Relaxed surfaces of Cs4PtAu3 (C2/m)

Miller indices refer to the conventional cell with roughly a = 14.5 Å, b = 5.7 Å, c = 10.7 Å, beta = 137.2°. A slab's termination, or an adsorbate's site, needn't be the most stable one. Unless it was free, the lattice is the bulk crystal's, which may come from another functional.

A (110) slab (9 Au, 12 Cs and 3 Pt atoms), relaxed in r2SCAN+rVV10:
24
Lattice="7.7666 0 0 0.552 7.8055 0 0 0 29.6217" pbc="T T F"
Cs 6.85 0.739 8.218
Cs 3.533 4.838 8.217
Au 7.926 4.025 9.732
Au 1.988 2.042 9.772
Au 3.808 0.075 9.899
Pt 6.153 5.953 9.954
Cs 1.374 6.823 11.496
Cs 5.044 3.022 11.561
Cs 1.223 2.932 13.119
Cs 5.306 6.782 13.189
Au 7.728 0.022 14.811
Au 5.939 2.03 14.815
Pt 4.121 3.925 14.811
Au 2.302 5.821 14.806
Cs 2.935 1.069 16.432
Cs 7.018 4.919 16.503
Cs 6.867 1.028 18.126
Cs 3.197 4.828 18.06
Pt 2.088 1.897 19.668
Au 4.433 7.776 19.722
Au 0.315 3.825 19.89
Au 6.253 5.808 19.85
Cs 4.708 3.012 21.404
Cs 1.391 7.112 21.404

A (100) slab (9 Au, 12 Cs and 3 Pt atoms), relaxed in r2SCAN+rVV10:
24
Lattice="5.7101 0 0 0 10.6291 0 0 0 29.6708" pbc="T T F"
Cs 0 1.281 8.118
Cs 0 6.294 8.275
Au 2.855 0.022 9.801
Au 2.855 2.723 9.799
Au 2.855 7.965 9.839
Pt 2.855 5.341 9.932
Cs 0 3.944 11.527
Cs 0 9.268 11.556
Cs 2.855 6.522 13.12
Cs 2.855 1.166 13.214
Au 0 2.538 14.849
Au 0 5.229 14.835
Au 0 7.92 14.822
Pt 0 10.543 14.835
Cs 2.855 9.292 16.456
Cs 2.855 3.936 16.55
Cs 0 1.19 18.115
Cs 0 6.514 18.143
Pt 2.855 5.117 19.738
Au 2.855 2.492 19.832
Au 2.855 7.735 19.872
Au 2.855 10.436 19.87
Cs 0 4.164 21.395
Cs 0 9.177 21.553

A (20-1) slab (12 Au, 16 Cs and 4 Pt atoms), relaxed in r2SCAN+rVV10:
32
Lattice="7.7666 0 0 3.5686 10.6205 0 0 0 30.9118" pbc="T T F"
Au 3.666 1.504 8.416
Cs 6.815 2.769 9.422
Cs 4.622 7.94 9.702
Au 7.691 6.167 10.117
Au 1.767 0.7 10.184
Cs 2.864 4.211 10.272
Cs 8.573 9.587 10.257
Pt 5.729 5.368 11.763
Pt 11.299 10.564 11.923
Cs 2.948 1.141 13.384
Cs 8.575 6.484 13.41
Au 3.953 4.637 13.559
Cs 6.897 2.702 13.748
Au 9.522 9.889 13.722
Cs 4.761 8.034 13.872
Au 2.114 3.893 15.373
Au 7.674 9.186 15.539
Cs 5.027 5.045 17.04
Au 8.033 3.19 17.19
Cs 10.658 10.377 17.164
Au 5.835 8.442 17.353
Cs 3.272 1.318 17.528
Cs 8.98 6.595 17.502
Pt 6.256 2.515 18.989
Pt 4.059 7.711 19.149
Cs 6.924 8.868 20.64
Au 4.452 1.758 20.728
Cs 1.216 3.492 20.654
Au 9.864 6.912 20.795
Cs 5.167 5.139 21.21
Cs 10.74 10.31 21.489
Au 2.554 0.954 22.496

A (001) slab (6 Au, 8 Cs and 2 Pt atoms), relaxed in r2SCAN+rVV10 with the first 5 atoms held:
16
Lattice="5.7101 0 0 2.855 7.2856 0 0 0 30.3916" pbc="T T F"
Au 2.855 2.461 13.574
Cs 5.71 6.53 14.998
Au 2.855 4.438 15.393
Cs 5.71 2.347 15.788
Au 2.855 6.416 17.213
Cs 2.855 1.652 8.338
Au 5.71 3.781 8.398
Au 5.71 5.88 10.083
Cs 5.71 2.388 11.506
Pt 2.855 0.511 11.852
Cs 2.855 5.613 11.885
Cs 2.855 3.048 18.785
Pt 5.71 1.053 19.03
Cs 5.71 6.233 19.082
Au 5.71 3.118 20.771
Cs 2.855 7.018 22.017
